Relaxed point defects in ThN (Fm-3m)

Each is one defect in a periodic cell, named by the atoms that it adds and removes. Nearby atoms may have rearranged, and its site needn't be the most stable one. Unless it was free, the lattice is the bulk crystal's, which may come from another functional.

O in place of one N atom (N26OTh27), relaxed in r2SCAN:
54
Lattice="-7.7538 0 7.7538 0 -7.7538 7.7538 15.5077 15.5077 -15.5077" pbc="T T T"
Th 10.338 10.338 -10.32
Th 12.921 12.921 -10.341
N 10.338 10.338 -7.78
Th 5.172 5.172 -5.169
Th 10.338 5.187 -5.169
N 10.338 7.727 -5.169
Th 7.751 7.751 -5.169
Th 5.187 10.338 -5.169
N 7.727 10.338 -5.169
N 2.585 2.585 -2.558
Th 5.172 2.585 -2.582
Th 2.585 5.172 -2.582
N 5.171 5.171 -2.583
Th 7.756 5.167 -2.587
N 10.338 5.167 -2.587
Th 5.167 7.756 -2.587
N 7.752 7.752 -2.583
N 5.167 10.338 -2.587
Th 0.002 0.002 0.002
N 2.585 0.002 0.002
Th 5.167 0.002 0.002
N 0.002 2.585 0.002
Th 2.585 2.585 -0.018
N 5.167 2.585 0.002
Th 7.751 2.585 -0.002
Th 0.002 5.167 0.002
N 2.585 5.167 0.002
Th 5.167 5.167 0.002
N 7.752 5.171 -0.002
Th 2.585 7.751 -0.002
N 5.171 7.752 -0.002
Th -0.002 -2.582 2.585
N 2.585 -2.558 2.585
Th -2.582 -0.002 2.585
N 0.002 0.002 2.585
Th 2.585 -0.018 2.585
N 5.167 0.002 2.585
N -2.558 2.585 2.585
Th -0.018 2.585 2.585
O 2.585 2.585 2.585
N 0.002 5.167 2.585
N 5.167 5.167 2.585
Th -0.002 -5.169 5.172
N -0.002 -2.583 5.171
Th -5.169 -0.002 5.172
N -2.583 -0.002 5.171
Th 0.002 0.002 5.167
N 2.585 0.002 5.167
N 0.002 2.585 5.167
Th -2.582 -5.169 7.751
Th -5.169 -2.582 7.751
N -2.583 -2.583 7.752
N -0.002 -0.002 7.752
Th -5.169 -5.169 10.338
